Relaxed structures: Pnnm FeAs2(101) on Fd-3m Ge(110)

2 cells of FeAs2(101) on 3 of Ge(110), with [010] along [001]; the film is strained by +0.5% and −4.9% in the plane and +0.7% along its normal. The learned potential PET-MAD placed the film on the substrate, for up to three pairs of terminations. DFT then relaxed up to 6 Å on each side of the interface, with the rest of the substrate held and the rest of the film rigid, and the same atoms of each slab alone.

The strained slab of Pnnm FeAs2(101) alone (72 As and 36 Fe atoms), relaxed in r2SCAN+rVV10:
108
Lattice="0 5.658 0 -12.0024 0 0 0 0 34.56" pbc="T T F"
As -10.549 0.007 6.719
As -4.547 0.007 6.719
As -7.548 1.263 6.716
As -1.547 1.263 6.716
Fe -11.46 1.988 7.265
Fe -5.459 1.988 7.265
Fe -8.46 4.94 7.266
Fe -2.458 4.94 7.266
As -9.332 2.823 7.5
As -3.331 2.823 7.5
As -6.332 4.104 7.5
As -0.331 4.104 7.5
As -6.232 1.279 9.253
As -0.23 1.279 9.253
As -9.23 5.648 9.256
As -3.229 5.648 9.256
Fe -10.06 2.062 9.703
Fe -4.058 2.062 9.703
Fe -7.059 4.865 9.703
Fe -1.057 4.865 9.703
As -7.929 2.817 10.143
As -1.927 2.817 10.143
As -10.929 4.11 10.141
As -4.928 4.11 10.141
As -10.877 1.284 11.758
As -4.876 1.284 11.758
As -7.868 5.644 11.764
As -1.867 5.644 11.764
Fe -8.712 2.049 12.223
Fe -2.711 2.049 12.223
Fe -11.711 4.877 12.222
Fe -5.71 4.877 12.222
As -6.545 2.815 12.684
As -0.544 2.815 12.684
As -9.551 4.113 12.68
As -3.55 4.113 12.68
As -9.498 1.284 14.288
As -3.496 1.284 14.288
As -6.488 5.644 14.295
As -0.487 5.644 14.295
Fe -7.332 2.049 14.753
Fe -1.331 2.049 14.753
Fe -10.332 4.877 14.752
Fe -4.33 4.877 14.752
As -11.166 2.815 15.214
As -5.165 2.815 15.214
As -8.171 4.113 15.21
As -2.17 4.113 15.21
As -8.118 1.284 16.818
As -2.117 1.284 16.818
As -11.11 5.644 16.825
As -5.109 5.644 16.825
Fe -11.954 2.049 17.283
Fe -5.953 2.049 17.283
Fe -8.952 4.877 17.282
Fe -2.951 4.877 17.282
As -9.787 2.815 17.744
As -3.786 2.815 17.744
As -6.792 4.113 17.74
As -0.791 4.113 17.74
As -6.739 1.284 19.348
As -0.737 1.284 19.348
As -9.73 5.644 19.355
As -3.729 5.644 19.355
Fe -10.574 2.049 19.813
Fe -4.573 2.049 19.813
Fe -7.572 4.877 19.812
Fe -1.571 4.877 19.812
As -8.407 2.815 20.274
As -2.406 2.815 20.274
As -11.413 4.113 20.27
As -5.412 4.113 20.27
As -11.36 1.284 21.878
As -5.359 1.284 21.878
As -8.351 5.644 21.885
As -2.349 5.644 21.885
Fe -9.195 2.049 22.343
Fe -3.194 2.049 22.343
Fe -6.193 4.877 22.342
Fe -0.192 4.877 22.342
As -7.028 2.815 22.804
As -1.026 2.815 22.804
As -10.034 4.113 22.8
As -4.032 4.113 22.8
As -9.961 1.275 24.424
As -3.96 1.275 24.424
As -6.958 5.652 24.428
As -0.957 5.652 24.428
Fe -7.835 2.041 24.837
Fe -1.834 2.041 24.837
Fe -10.834 4.887 24.837
Fe -4.833 4.887 24.837
As -11.673 2.818 25.303
As -5.672 2.818 25.303
As -8.671 4.11 25.304
As -2.67 4.11 25.304
As -8.536 1.275 27.117
As -2.535 1.275 27.117
As -11.536 5.653 27.121
As -5.535 5.653 27.121
Fe -6.41 2.093 27.308
Fe -0.409 2.093 27.308
Fe -9.411 4.837 27.311
Fe -3.41 4.837 27.311
As -10.319 2.847 27.787
As -4.318 2.847 27.787
As -7.319 4.082 27.792
As -1.318 4.082 27.792
